Relaxed structures: Y2Ni2Si

In Y2Ni2Si, a fraction x of the Ni atoms was replaced by Pd. Every composition used one cell of 10 atoms with 4 of these sites, and the atoms and the lattice relaxed.

Y2Ni2Si (C2/m), relaxed in r2SCAN (VASP):
{"group": "C2/m", "cell": {"a": 6.581, "b": 8.472, "c": 4.026, "beta": 127.7}, "sites": [["Ni", "4i", 0.2498, 0, 0.25], ["Si", "2c", 0, 0, 0.5], ["Y", "4g", 0, 0.3058, 0]]}

Y2Ni2Si (C2/m), relaxed in PBEsol (VASP):
{"group": "C2/m", "cell": {"a": 6.527, "b": 8.391, "c": 3.989, "beta": 127.66}, "sites": [["Ni", "4i", 0.2471, 0.5, 0.747], ["Si", "2c", 0, 0, 0.5], ["Y", "4g", 0, 0.3043, 0]]}

Y4Ni3PdSi2 (Cm), relaxed in PBEsol (VASP):
{"group": "Cm", "cell": {"a": 6.624, "b": 8.421, "c": 6.625, "beta": 104.56}, "sites": [["Ni", "2a", 0.1262, 0.5, 0.3729], ["Ni", "2a", 0.3721, 0.5, 0.1281], ["Ni", "2a", 0.3784, 0, 0.6225], ["Pd", "2a", 0.1305, 0, 0.8694], ["Si", "2a", 0.2399, 0.5, 0.7478], ["Si", "2a", 0.2507, 0, 0.2608], ["Y", "4b", 0.0086, 0.3048, 0.0051], ["Y", "4b", 0.4925, 0.3023, 0.4942]]}

Y2NiPdSi (Cm), relaxed in r2SCAN (VASP):
{"group": "Cm", "cell": {"a": 6.789, "b": 8.502, "c": 4.14, "beta": 127.56}, "sites": [["Ni", "2a", 0.2556, 0.5, 0.7552], ["Pd", "2a", 0.2622, 0, 0.2627], ["Si", "2a", 0.477, 0.5, 0.477], ["Y", "4b", 0.0026, 0.3028, 0.0026]]}

Y2NiPdSi (Cm), relaxed in PBEsol (VASP):
{"group": "Cm", "cell": {"a": 6.72, "b": 8.454, "c": 4.094, "beta": 127.53}, "sites": [["Ni", "2a", 0.2536, 0.5, 0.7538], ["Pd", "2a", 0.2625, 0, 0.2622], ["Si", "2a", 0.4788, 0.5, 0.4789], ["Y", "4b", 0.0026, 0.3023, 0.0026]]}

Y4NiPd3Si2 (Cm), relaxed in PBEsol (VASP):
{"group": "Cm", "cell": {"a": 6.815, "b": 8.465, "c": 6.815, "beta": 104.66}, "sites": [["Ni", "2a", 0.1241, 0, 0.8753], ["Pd", "2a", 0.125, 0.5, 0.3742], ["Pd", "2a", 0.3671, 0, 0.6329], ["Pd", "2a", 0.374, 0.5, 0.1273], ["Si", "2a", 0.2495, 0, 0.2363], ["Si", "2a", 0.2627, 0.5, 0.7509], ["Y", "4b", 0.004, 0.1966, 0.5054], ["Y", "4b", 0.4948, 0.1986, 0.9962]]}

Y2Pd2Si (C2/m), relaxed in r2SCAN (VASP):
{"group": "C2/m", "cell": {"a": 6.986, "b": 8.506, "c": 4.273, "beta": 127.68}, "sites": [["Pd", "4i", 0.2454, 0.5, 0.7445], ["Si", "2c", 0, 0, 0.5], ["Y", "4g", 0, 0.3023, 0]]}

Y2Pd2Si (C2/m), relaxed in PBEsol (VASP):
{"group": "C2/m", "cell": {"a": 6.905, "b": 8.482, "c": 4.215, "beta": 127.61}, "sites": [["Pd", "4i", 0.2453, 0.5, 0.7451], ["Si", "2c", 0, 0, 0.5], ["Y", "4g", 0, 0.3022, 0]]}
